Relaxed structures from a DFT study of the aqueous cleavage of the Si-O bond of Si(OH)3-OSiH3 (a cluster model of SiO2) by F⁻; 1 further explicit water

They can include metastable forms and fragments. Learned potentials proposed many of the starting structures.

The reactants' complex (1 F, 8 H, 5 O and 2 Si atoms, charge -1, singlet), relaxed in B3LYP-D4 in a continuum of water:
16
pbc="F F F"
O -0.447 1.828 -0.211
Si 0.694 0.809 0.355
O 0.168 -0.105 1.586
O 2.003 1.687 0.818
O 1.252 -0.12 -0.871
Si 1.782 -1.622 -1.28
F -2.185 -0.868 1.59
O -2.927 0.808 -0.168
H -1.386 1.492 -0.257
H -0.807 -0.438 1.601
H 1.887 2.318 1.544
H 1.777 -1.721 -2.758
H 3.161 -1.834 -0.775
H 0.889 -2.659 -0.708
H -3.147 0.33 -0.981
H -2.714 0.096 0.515

The products' complex (1 F, 8 H, 5 O and 2 Si atoms, charge -1, singlet), relaxed in B3LYP-D4 in a continuum of water:
16
pbc="F F F"
O 1.189 -2.721 2.08
Si 0.797 -1.615 0.942
O 2.039 -0.606 0.67
O -0.594 -0.878 1.259
O -1.169 1.139 -0.102
Si -1.937 0.97 -1.512
F 0.628 -2.555 -0.367
O 1.332 1.863 -0.002
H 1.394 -2.411 2.975
H 1.836 0.338 0.397
H -0.867 -0.032 0.691
H -2.045 -0.461 -1.937
H -1.241 1.688 -2.625
H -3.335 1.502 -1.483
H 0.343 1.665 -0.095
H 1.631 2.113 -0.89

An intermediate (1 F, 8 H, 5 O and 2 Si atoms, charge -1, singlet), relaxed in B3LYP-D4 in a continuum of water:
16
pbc="F F F"
O -0.011 -1.723 1.177
Si 0.659 -0.845 -0.094
O 0.096 -1.074 -1.664
O 1.929 0.226 0.18
O -0.491 0.446 0.154
Si -1.87 0.561 1.02
F 1.834 -2.146 -0.345
O 0.084 2.653 -1.367
H 0.415 -2.58 1.318
H 0.577 -1.774 -2.128
H 2.794 -0.199 0.088
H -1.627 0.547 2.487
H -2.838 -0.522 0.698
H -2.505 1.861 0.677
H 1.05 2.72 -1.38
H -0.098 1.85 -0.821
